Relaxed structures from a DFT study of Ru(C2H5)Cp(CO)2 adsorbed on Ru(10-15) precovered with 8.9 NH per nm²

They can include metastable forms and reference structures, such as a clean host or a free molecule. Learned potentials proposed many of the starting structures, and made any amorphous part.

A slab (C9H25N15O2Ru101), relaxed in rev-vdW-DF2 with the first 50 atoms held:
152
Lattice="14.2115 0 0 -6.4626 11.9131 0 0 0 27.5" pbc="T T F"
Ru 7.378 0.919 6
Ru 6.086 3.301 6
Ru 4.793 5.684 6
Ru 3.501 8.067 6
Ru 2.208 10.449 6
Ru 0.273 0.148 6.134
Ru -1.02 2.53 6.134
Ru -2.312 4.913 6.134
Ru -3.605 7.296 6.134
Ru -4.897 9.678 6.134
Ru 4.793 1.058 6.803
Ru 3.501 3.441 6.803
Ru 2.208 5.824 6.803
Ru 0.916 8.206 6.803
Ru -0.377 10.589 6.803
Ru 11.899 0.287 6.937
Ru 10.607 2.67 6.937
Ru 9.314 5.053 6.937
Ru 8.022 7.435 6.937
Ru 6.729 9.818 6.937
Ru 2.208 1.198 7.607
Ru 0.916 3.581 7.607
Ru -0.377 5.963 7.607
Ru -1.669 8.346 7.607
Ru -2.962 10.729 7.607
Ru 9.314 0.427 7.741
Ru 8.022 2.81 7.741
Ru 6.729 5.192 7.741
Ru 5.437 7.575 7.741
Ru 4.144 9.957 7.741
Ru -0.377 1.338 8.41
Ru -1.669 3.72 8.41
Ru -2.962 6.103 8.41
Ru -4.254 8.485 8.41
Ru -5.547 10.868 8.41
Ru 6.729 0.567 8.544
Ru 5.437 2.949 8.544
Ru 4.144 5.332 8.544
Ru 2.852 7.714 8.544
Ru 1.559 10.097 8.544
Ru 11.25 1.477 9.214
Ru 9.957 3.86 9.214
Ru 8.665 6.242 9.214
Ru 7.372 8.625 9.214
Ru 6.08 11.008 9.214
Ru 4.144 0.706 9.348
Ru 2.852 3.089 9.348
Ru 1.559 5.471 9.348
Ru 0.267 7.854 9.348
Ru -1.026 10.237 9.348
Ru 8.673 1.626 10.022
Ru 7.374 4.005 9.995
Ru 6.113 6.385 10.031
Ru 4.787 8.783 9.988
Ru 3.51 11.133 10.004
Ru 1.556 0.843 10.121
Ru 0.267 3.229 10.109
Ru -1.036 5.611 10.133
Ru -2.309 7.976 10.118
Ru -3.617 10.38 10.093
Ru 6.066 1.765 10.784
Ru 4.771 4.117 10.815
Ru 3.488 6.517 10.798
Ru 2.205 8.905 10.798
Ru 0.909 11.27 10.803
Ru 13.186 0.978 10.936
Ru 11.881 3.358 10.919
Ru 10.604 5.751 10.938
Ru 9.295 8.125 10.919
Ru 8.008 10.521 10.934
Ru 3.459 1.875 11.591
Ru 2.144 4.239 11.619
Ru 0.904 6.59 11.56
Ru -0.429 9.042 11.633
Ru -1.745 11.378 11.571
Ru 10.613 1.166 11.861
Ru 9.331 3.492 11.854
Ru 8.032 5.93 11.857
Ru 6.774 8.251 11.856
Ru 5.448 10.661 11.87
Ru 0.978 2.085 12.342
Ru -2.969 9.217 12.332
Ru -4.175 11.599 12.342
Ru -0.32 4.453 12.369
Ru -1.548 6.865 12.427
Ru 7.935 1.223 12.462
Ru 5.375 5.992 12.476
Ru 6.562 3.55 12.612
Ru 4.033 8.323 12.583
Ru 2.703 10.752 12.669
N 8.203 4.457 13.204
Ru 11.331 4.566 13.236
N 5.672 9.195 13.225
N 4.355 11.649 13.238
Ru 7.477 11.763 13.207
Ru 5.42 1.394 13.318
Ru 12.606 2.256 13.273
Ru 10.009 7.035 13.269
Ru 8.773 9.349 13.283
Ru 0.279 10.981 13.344
N 10.464 2.607 13.372
Ru 2.903 6.143 13.36
N 7.924 7.375 13.377
Ru 1.565 8.556 13.399
Ru 4.09 3.741 13.537
N -0.43 8.17 13.552
N 0.065 1.587 14.065
N -1.191 4.009 14.143
N -2.577 6.306 14.079
N -5.079 11.122 14.074
H 9.985 2.344 14.244
H 8.507 4.627 14.172
H 7.418 7.109 14.231
N -3.731 8.775 14.17
H 5.963 9.326 14.204
H 4.668 11.836 14.201
N 3.17 7.878 14.325
H -0.983 8.678 14.263
N 5.796 3.036 14.368
N 1.785 10.284 14.44
N 6.014 0.204 14.727
C 4.439 5.567 14.709
O 5.552 6.16 14.694
H 0.55 1.788 14.948
H -2.174 6.527 14.997
H -4.636 11.374 14.966
H -0.932 4.229 15.107
H 0.356 5.96 15.13
H -3.424 8.988 15.127
C 3.058 2.936 15.163
H 6.149 3.164 15.321
H 3.557 8.068 15.258
H 2.09 10.467 15.403
O 2.652 1.869 15.52
H 6.525 0.513 15.568
Ru 3.093 4.775 15.905
C 0.91 5.654 16.017
H 0.41 3.471 16.294
H 5.759 4.563 16.5
C 0.934 4.363 16.628
H 1.94 7.557 16.585
H 4.998 2.114 16.842
C 1.768 6.503 16.784
C 4.865 4.297 17.082
C 4.967 2.88 17.633
C 1.825 4.397 17.734
C 2.345 5.737 17.825
H 4.851 5.015 17.916
H 5.88 2.765 18.248
H 4.112 2.619 18.275
H 2.043 3.572 18.405
H 3.034 6.104 18.58

A slab (C9H25N15O2Ru101), relaxed in rev-vdW-DF2 with the first 50 atoms held:
152
Lattice="14.2115 0 0 -6.4626 11.9131 0 0 0 27.5" pbc="T T F"
Ru 7.378 0.919 6
Ru 6.086 3.301 6
Ru 4.793 5.684 6
Ru 3.501 8.067 6
Ru 2.208 10.449 6
Ru 0.273 0.148 6.134
Ru -1.02 2.53 6.134
Ru -2.312 4.913 6.134
Ru -3.605 7.296 6.134
Ru -4.897 9.678 6.134
Ru 4.793 1.058 6.803
Ru 3.501 3.441 6.803
Ru 2.208 5.824 6.803
Ru 0.916 8.206 6.803
Ru -0.377 10.589 6.803
Ru 11.899 0.287 6.937
Ru 10.607 2.67 6.937
Ru 9.314 5.053 6.937
Ru 8.022 7.435 6.937
Ru 6.729 9.818 6.937
Ru 2.208 1.198 7.607
Ru 0.916 3.581 7.607
Ru -0.377 5.963 7.607
Ru -1.669 8.346 7.607
Ru -2.962 10.729 7.607
Ru 9.314 0.427 7.741
Ru 8.022 2.81 7.741
Ru 6.729 5.192 7.741
Ru 5.437 7.575 7.741
Ru 4.144 9.957 7.741
Ru -0.377 1.338 8.41
Ru -1.669 3.72 8.41
Ru -2.962 6.103 8.41
Ru -4.254 8.485 8.41
Ru -5.547 10.868 8.41
Ru 6.729 0.567 8.544
Ru 5.437 2.949 8.544
Ru 4.144 5.332 8.544
Ru 2.852 7.714 8.544
Ru 1.559 10.097 8.544
Ru 11.25 1.477 9.214
Ru 9.957 3.86 9.214
Ru 8.665 6.242 9.214
Ru 7.372 8.625 9.214
Ru 6.08 11.008 9.214
Ru 4.144 0.706 9.348
Ru 2.852 3.089 9.348
Ru 1.559 5.471 9.348
Ru 0.267 7.854 9.348
Ru -1.026 10.237 9.348
Ru 8.67 1.624 10.007
Ru 7.378 4 9.98
Ru 6.112 6.392 10.026
Ru 4.792 8.778 9.986
Ru 3.506 11.139 9.99
Ru 1.569 0.853 10.103
Ru 0.269 3.233 10.112
Ru -1.039 5.613 10.142
Ru -2.296 7.981 10.115
Ru -3.605 10.383 10.084
Ru 6.061 1.758 10.782
Ru 4.764 4.124 10.814
Ru 3.487 6.518 10.795
Ru 2.204 8.896 10.797
Ru 0.899 11.266 10.791
Ru 13.175 0.98 10.934
Ru 11.885 3.363 10.937
Ru 10.596 5.744 10.924
Ru 9.29 8.122 10.911
Ru 8.002 10.521 10.923
Ru 3.45 1.88 11.594
Ru 2.154 4.232 11.623
Ru 0.9 6.603 11.559
Ru -0.432 9.037 11.632
Ru -1.753 11.382 11.637
Ru 10.634 1.142 11.873
Ru 9.328 3.538 11.864
Ru 8.039 5.953 11.85
Ru 6.784 8.258 11.851
Ru 5.467 10.655 11.862
Ru 0.973 2.068 12.347
Ru -3.013 9.174 12.307
Ru -4.274 11.566 12.306
Ru -0.318 4.456 12.366
Ru 7.954 1.234 12.508
Ru 5.379 6.002 12.476
Ru -1.543 6.873 12.472
Ru 6.593 3.605 12.577
Ru 4.036 8.323 12.587
Ru 2.74 10.728 12.637
Ru 12.651 2.245 13.225
N 8.212 4.517 13.221
Ru 11.347 4.631 13.198
N 5.681 9.19 13.221
N 4.394 11.62 13.246
Ru 7.474 11.763 13.216
Ru 5.525 1.395 13.316
N 9.548 2.111 13.253
Ru 10.015 7.028 13.282
Ru 8.767 9.354 13.302
Ru 0.298 11.083 13.327
Ru 2.904 6.145 13.363
N 7.924 7.38 13.372
Ru 1.575 8.542 13.392
Ru 4.129 3.752 13.521
N -0.425 8.197 13.552
N -1.634 11.487 13.704
N 0.084 1.578 14.1
N -1.239 3.985 14.107
N -2.57 6.334 14.136
N -5.09 11.123 14.105
H 9.856 2.281 14.221
H 8.49 4.669 14.2
H 7.414 7.101 14.22
N -3.742 8.767 14.185
H 5.976 9.331 14.197
H 4.681 11.795 14.219
N 5.865 3.022 14.34
N 3.174 7.888 14.335
H -0.968 8.718 14.26
H -2.381 11.136 14.311
N 1.755 10.33 14.405
C 4.458 5.569 14.703
O 5.563 6.178 14.696
H 0.565 1.739 14.993
H -4.712 11.378 15.026
C 3.122 2.91 15.139
H -0.942 4.218 15.058
H 0.386 5.957 15.111
H -2.202 6.566 15.067
H -3.449 8.915 15.16
H 6.243 3.202 15.275
H 3.569 8.079 15.265
H 2.127 10.508 15.345
O 2.74 1.834 15.498
Ru 3.118 4.751 15.885
C 0.935 5.626 15.991
H 0.431 3.438 16.194
H 5.787 4.571 16.479
C 0.952 4.316 16.564
H 1.964 7.509 16.63
H 5.1 2.121 16.82
C 1.783 6.451 16.796
C 4.897 4.296 17.062
C 5.02 2.88 17.612
C 1.824 4.318 17.686
C 2.341 5.653 17.825
H 4.873 5.016 17.894
H 4.155 2.594 18.23
H 5.919 2.789 18.25
H 2.032 3.473 18.335
H 3.02 5.997 18.6

A slab (C9H25N15O2Ru101), relaxed in rev-vdW-DF2 with the first 50 atoms held:
152
Lattice="14.2115 0 0 -6.4626 11.9131 0 0 0 27.5" pbc="T T F"
Ru 7.378 0.919 6
Ru 6.086 3.301 6
Ru 4.793 5.684 6
Ru 3.501 8.067 6
Ru 2.208 10.449 6
Ru 0.273 0.148 6.134
Ru -1.02 2.53 6.134
Ru -2.312 4.913 6.134
Ru -3.605 7.296 6.134
Ru -4.897 9.678 6.134
Ru 4.793 1.058 6.803
Ru 3.501 3.441 6.803
Ru 2.208 5.824 6.803
Ru 0.916 8.206 6.803
Ru -0.377 10.589 6.803
Ru 11.899 0.287 6.937
Ru 10.607 2.67 6.937
Ru 9.314 5.053 6.937
Ru 8.022 7.435 6.937
Ru 6.729 9.818 6.937
Ru 2.208 1.198 7.607
Ru 0.916 3.581 7.607
Ru -0.377 5.963 7.607
Ru -1.669 8.346 7.607
Ru -2.962 10.729 7.607
Ru 9.314 0.427 7.741
Ru 8.022 2.81 7.741
Ru 6.729 5.192 7.741
Ru 5.437 7.575 7.741
Ru 4.144 9.957 7.741
Ru -0.377 1.338 8.41
Ru -1.669 3.72 8.41
Ru -2.962 6.103 8.41
Ru -4.254 8.485 8.41
Ru -5.547 10.868 8.41
Ru 6.729 0.567 8.544
Ru 5.437 2.949 8.544
Ru 4.144 5.332 8.544
Ru 2.852 7.714 8.544
Ru 1.559 10.097 8.544
Ru 11.25 1.477 9.214
Ru 9.957 3.86 9.214
Ru 8.665 6.242 9.214
Ru 7.372 8.625 9.214
Ru 6.08 11.008 9.214
Ru 4.144 0.706 9.348
Ru 2.852 3.089 9.348
Ru 1.559 5.471 9.348
Ru 0.267 7.854 9.348
Ru -1.026 10.237 9.348
Ru 8.657 1.626 10
Ru 7.381 4 9.995
Ru 6.11 6.392 10.032
Ru 4.796 8.772 9.993
Ru 3.518 11.147 10.015
Ru 1.568 0.844 10.119
Ru 0.266 3.234 10.107
Ru -1.046 5.603 10.146
Ru -2.303 7.98 10.121
Ru -3.622 10.383 10.099
Ru 6.061 1.761 10.782
Ru 4.77 4.125 10.814
Ru 3.488 6.523 10.8
Ru 2.199 8.891 10.786
Ru 0.888 11.27 10.78
Ru 13.173 0.978 10.923
Ru 11.887 3.367 10.932
Ru 10.593 5.739 10.931
Ru 9.298 8.127 10.919
Ru 8.025 10.523 10.932
Ru 3.462 1.883 11.6
Ru 2.149 4.23 11.623
Ru 0.903 6.599 11.557
Ru -0.431 9.047 11.645
Ru -1.734 11.378 11.565
Ru 10.631 1.107 11.895
Ru 9.326 3.507 11.884
Ru 8.035 5.938 11.861
Ru 6.774 8.255 11.85
Ru 5.45 10.684 11.855
Ru -2.967 9.216 12.334
Ru -4.157 11.616 12.332
Ru 0.966 2.071 12.356
Ru -0.3 4.456 12.353
Ru 7.954 1.214 12.476
Ru 5.375 5.996 12.48
Ru -1.54 6.873 12.472
Ru 2.7 10.751 12.534
Ru 6.558 3.565 12.612
Ru 4.023 8.34 12.575
N 8.194 4.491 13.222
Ru 11.341 4.625 13.199
N 5.653 9.215 13.202
Ru 5.43 1.394 13.323
N 9.532 2.056 13.282
Ru 12.645 2.187 13.28
Ru 10.023 7.03 13.279
Ru 8.772 9.342 13.274
Ru 0.317 11 13.343
Ru 7.442 11.787 13.257
N 11.797 0.209 13.37
Ru 2.901 6.153 13.358
N 7.924 7.388 13.378
Ru 1.573 8.593 13.406
Ru 4.097 3.744 13.54
N -0.422 8.197 13.566
N -5.093 11.123 14.035
N 0.146 1.605 14.142
N -1.235 3.958 14.064
N -2.562 6.328 14.132
H 9.863 2.245 14.24
H 8.466 4.656 14.2
H 7.419 7.119 14.232
N -3.734 8.781 14.169
H 5.959 9.362 14.174
H 4.86 11.859 14.242
N 3.169 7.889 14.326
H -0.98 8.704 14.272
N 5.808 3.037 14.373
N 1.881 10.353 14.393
N 5.941 0.147 14.726
C 4.434 5.576 14.71
O 5.547 6.17 14.702
H -4.642 11.402 14.916
H 0.614 1.739 15.046
H -0.895 4.167 15.005
H 0.333 5.95 15.097
H -2.201 6.563 15.065
H -3.424 8.992 15.126
C 3.085 2.934 15.173
H 6.172 3.181 15.32
H 3.567 8.071 15.256
H 2.186 10.511 15.361
O 2.714 1.859 15.543
H 6.43 0.442 15.584
Ru 3.079 4.781 15.895
C 0.885 5.645 15.986
H 0.392 3.461 16.265
H 5.743 4.585 16.506
C 0.912 4.356 16.599
H 1.903 7.554 16.555
C 1.734 6.5 16.757
H 5.016 2.14 16.865
C 4.847 4.321 17.087
C 4.957 2.909 17.65
C 1.795 4.396 17.711
C 2.306 5.739 17.805
H 4.824 5.047 17.913
H 4.094 2.64 18.277
H 5.86 2.813 18.282
H 2.012 3.573 18.385
H 2.986 6.111 18.565

A slab (C9H25N15O2Ru101), relaxed in rev-vdW-DF2 with the first 50 atoms held:
152
Lattice="14.2115 0 0 -6.4626 11.9131 0 0 0 27.5" pbc="T T F"
Ru 7.378 0.919 6
Ru 6.086 3.301 6
Ru 4.793 5.684 6
Ru 3.501 8.067 6
Ru 2.208 10.449 6
Ru 0.273 0.148 6.134
Ru -1.02 2.53 6.134
Ru -2.312 4.913 6.134
Ru -3.605 7.296 6.134
Ru -4.897 9.678 6.134
Ru 4.793 1.058 6.803
Ru 3.501 3.441 6.803
Ru 2.208 5.824 6.803
Ru 0.916 8.206 6.803
Ru -0.377 10.589 6.803
Ru 11.899 0.287 6.937
Ru 10.607 2.67 6.937
Ru 9.314 5.053 6.937
Ru 8.022 7.435 6.937
Ru 6.729 9.818 6.937
Ru 2.208 1.198 7.607
Ru 0.916 3.581 7.607
Ru -0.377 5.963 7.607
Ru -1.669 8.346 7.607
Ru -2.962 10.729 7.607
Ru 9.314 0.427 7.741
Ru 8.022 2.81 7.741
Ru 6.729 5.192 7.741
Ru 5.437 7.575 7.741
Ru 4.144 9.957 7.741
Ru -0.377 1.338 8.41
Ru -1.669 3.72 8.41
Ru -2.962 6.103 8.41
Ru -4.254 8.485 8.41
Ru -5.547 10.868 8.41
Ru 6.729 0.567 8.544
Ru 5.437 2.949 8.544
Ru 4.144 5.332 8.544
Ru 2.852 7.714 8.544
Ru 1.559 10.097 8.544
Ru 11.25 1.477 9.214
Ru 9.957 3.86 9.214
Ru 8.665 6.242 9.214
Ru 7.372 8.625 9.214
Ru 6.08 11.008 9.214
Ru 4.144 0.706 9.348
Ru 2.852 3.089 9.348
Ru 1.559 5.471 9.348
Ru 0.267 7.854 9.348
Ru -1.026 10.237 9.348
Ru 8.677 1.624 10.019
Ru 7.372 4.007 9.994
Ru 6.115 6.383 10.028
Ru 4.805 8.785 9.999
Ru 3.503 11.144 10.006
Ru 1.556 0.844 10.121
Ru 0.266 3.223 10.114
Ru -1.035 5.611 10.133
Ru -2.318 7.978 10.122
Ru -3.613 10.378 10.093
Ru 6.064 1.765 10.786
Ru 4.772 4.125 10.816
Ru 3.487 6.508 10.788
Ru 2.201 8.906 10.785
Ru 0.91 11.264 10.804
Ru 13.198 0.988 10.934
Ru 11.881 3.358 10.919
Ru 10.603 5.751 10.936
Ru 9.305 8.126 10.908
Ru 8.006 10.518 10.917
Ru 3.464 1.868 11.593
Ru 2.147 4.246 11.616
Ru 0.906 6.588 11.569
Ru -0.426 9.041 11.637
Ru -1.751 11.38 11.578
Ru 10.608 1.169 11.846
Ru 8.028 5.935 11.848
Ru 5.461 10.649 11.846
Ru 9.329 3.492 11.851
Ru 6.724 8.272 11.872
Ru 0.999 2.089 12.334
Ru -2.976 9.222 12.337
Ru -0.321 4.45 12.372
Ru -1.545 6.865 12.431
Ru -4.186 11.592 12.357
Ru 7.935 1.223 12.46
Ru 5.373 6.031 12.474
Ru 4.058 8.312 12.481
Ru 6.557 3.55 12.607
Ru 2.709 10.732 12.652
N 8.195 4.458 13.193
Ru 11.329 4.568 13.239
N 4.352 11.627 13.203
Ru 5.423 1.396 13.325
Ru 12.596 2.256 13.265
Ru 10.002 7.024 13.265
Ru 8.7 9.349 13.347
Ru 0.288 10.981 13.343
Ru 7.461 11.709 13.255
N 10.464 2.603 13.372
Ru 2.915 6.169 13.352
N 7.927 7.327 13.388
Ru 1.595 8.547 13.397
N 6.566 9.788 13.376
Ru 4.086 3.749 13.541
N -0.404 8.159 13.546
N 0.054 1.561 14.022
N -1.191 4.001 14.145
N -2.579 6.313 14.077
N -3.768 8.78 14.143
N -5.037 11.135 14.115
H 9.985 2.34 14.245
H 8.499 4.637 14.161
H 7.42 7.062 14.241
H 6.085 9.513 14.241
H 4.689 11.811 14.159
N 3.259 7.924 14.279
H -0.94 8.662 14.274
N 5.794 3.045 14.368
N 1.796 10.284 14.433
N 6.03 0.209 14.73
C 4.442 5.577 14.71
O 5.555 6.169 14.707
H 0.57 1.754 14.89
H -2.192 6.53 15.004
H -4.62 11.369 15.024
C 3.02 2.965 15.144
H -0.929 4.212 15.11
H 0.321 5.94 15.104
H -3.465 9.031 15.091
H 3.613 8.098 15.228
H 6.154 3.18 15.319
H 2.109 10.475 15.393
O 2.591 1.908 15.507
H 6.546 0.518 15.567
Ru 3.074 4.806 15.891
C 0.884 5.672 15.997
H 0.4 3.498 16.368
H 5.724 4.56 16.535
H 1.914 7.599 16.464
C 0.921 4.407 16.66
C 1.75 6.556 16.715
H 4.97 2.1 16.773
C 4.818 4.273 17.089
C 4.906 2.836 17.589
C 1.832 4.49 17.746
C 2.346 5.836 17.778
H 4.784 4.957 17.95
H 4.029 2.549 18.188
H 5.796 2.703 18.232
H 2.065 3.694 18.447
H 3.044 6.237 18.507

A slab (C9H25N15O2Ru101), relaxed in rev-vdW-DF2 with the first 50 atoms held:
152
Lattice="14.2115 0 0 -6.4626 11.9131 0 0 0 27.5" pbc="T T F"
Ru 7.378 0.919 6
Ru 6.086 3.301 6
Ru 4.793 5.684 6
Ru 3.501 8.067 6
Ru 2.208 10.449 6
Ru 0.273 0.148 6.134
Ru -1.02 2.53 6.134
Ru -2.312 4.913 6.134
Ru -3.605 7.296 6.134
Ru -4.897 9.678 6.134
Ru 4.793 1.058 6.803
Ru 3.501 3.441 6.803
Ru 2.208 5.824 6.803
Ru 0.916 8.206 6.803
Ru -0.377 10.589 6.803
Ru 11.899 0.287 6.937
Ru 10.607 2.67 6.937
Ru 9.314 5.053 6.937
Ru 8.022 7.435 6.937
Ru 6.729 9.818 6.937
Ru 2.208 1.198 7.607
Ru 0.916 3.581 7.607
Ru -0.377 5.963 7.607
Ru -1.669 8.346 7.607
Ru -2.962 10.729 7.607
Ru 9.314 0.427 7.741
Ru 8.022 2.81 7.741
Ru 6.729 5.192 7.741
Ru 5.437 7.575 7.741
Ru 4.144 9.957 7.741
Ru -0.377 1.338 8.41
Ru -1.669 3.72 8.41
Ru -2.962 6.103 8.41
Ru -4.254 8.485 8.41
Ru -5.547 10.868 8.41
Ru 6.729 0.567 8.544
Ru 5.437 2.949 8.544
Ru 4.144 5.332 8.544
Ru 2.852 7.714 8.544
Ru 1.559 10.097 8.544
Ru 11.25 1.477 9.214
Ru 9.957 3.86 9.214
Ru 8.665 6.242 9.214
Ru 7.372 8.625 9.214
Ru 6.08 11.008 9.214
Ru 4.144 0.706 9.348
Ru 2.852 3.089 9.348
Ru 1.559 5.471 9.348
Ru 0.267 7.854 9.348
Ru -1.026 10.237 9.348
Ru 8.661 1.635 10.005
Ru 7.387 3.985 10.005
Ru 6.088 6.396 10.028
Ru 4.792 8.766 10.008
Ru 3.51 11.146 10.028
Ru 1.562 0.834 10.112
Ru 0.256 3.225 10.108
Ru -1.036 5.603 10.116
Ru -2.326 7.984 10.108
Ru -3.617 10.383 10.113
Ru 6.093 1.765 10.803
Ru 4.783 4.134 10.796
Ru 3.482 6.53 10.802
Ru 2.201 8.89 10.8
Ru 0.903 11.288 10.797
Ru 13.177 0.977 10.928
Ru 11.885 3.374 10.942
Ru 10.602 5.74 10.941
Ru 9.298 8.129 10.928
Ru 8.034 10.525 10.938
Ru 3.446 1.891 11.587
Ru 2.13 4.239 11.562
Ru 0.877 6.643 11.586
Ru -0.456 9.007 11.562
Ru -1.704 11.389 11.587
Ru 10.645 1.106 11.867
Ru 9.317 3.511 11.887
Ru 8.026 5.936 11.866
Ru 6.758 8.262 11.866
Ru 5.442 10.688 11.866
Ru -0.298 4.452 12.347
Ru -1.601 6.853 12.347
Ru -4.159 11.622 12.337
Ru 0.975 2.073 12.361
Ru -2.899 9.215 12.361
Ru 5.35 5.992 12.468
Ru 2.771 10.748 12.468
Ru 7.902 1.139 12.668
Ru 6.554 3.622 12.669
Ru 3.969 8.322 12.666
N 9.549 2.046 13.247
N 8.216 4.504 13.247
Ru 11.361 4.621 13.227
N 5.631 9.22 13.224
Ru 12.661 2.2 13.283
Ru 4.104 3.763 13.323
Ru 2.816 6.171 13.334
Ru 10.041 7.03 13.283
Ru 1.537 8.524 13.332
Ru 8.782 9.338 13.274
Ru 0.228 10.919 13.326
Ru 7.447 11.799 13.276
N 11.791 0.221 13.377
Ru 5.461 1.421 13.357
N 7.908 7.381 13.375
N -5.088 11.116 14.039
N -1.195 3.966 14.083
N -2.496 6.366 14.082
N 0.161 1.629 14.164
H 9.877 2.197 14.211
H 8.521 4.699 14.21
H 7.432 7.107 14.244
N -3.717 8.777 14.163
H 5.969 9.403 14.181
H 4.84 11.884 14.246
N 6.976 0.643 14.417
N 5.634 3.116 14.416
N 3.064 7.831 14.428
N 3.345 4.9 14.701
N 0.767 9.664 14.703
H -4.636 11.36 14.928
H -0.761 4.164 14.992
H -2.096 6.621 14.993
H 0.552 1.869 15.083
H -3.301 8.977 15.082
H 7.277 0.817 15.383
H 5.943 3.275 15.383
H 3.337 7.98 15.405
H 3.862 5.168 15.55
H 1.274 9.948 15.553
O 5.894 6.742 15.94
O 3.714 10.778 15.99
H 8.728 9.346 16.219
H 7.45 11.702 16.224
C 5.872 7.769 16.489
C 4.567 10.188 16.52
C 8.212 9.781 17.076
C 7.537 11.03 17.079
Ru 5.992 9.383 17.398
H 3.627 8.364 18.343
C 8.044 9.18 18.374
C 6.944 11.211 18.379
H 12.834 0.162 18.705
H 8.457 8.228 18.696
C 4.575 8.603 18.845
H 5.24 6.523 18.941
C 7.274 10.075 19.171
H 4.375 9.444 19.527
C 5.081 7.385 19.606
H 6.034 7.576 20.123
H 6.959 9.904 20.197
H 4.351 7.073 20.374
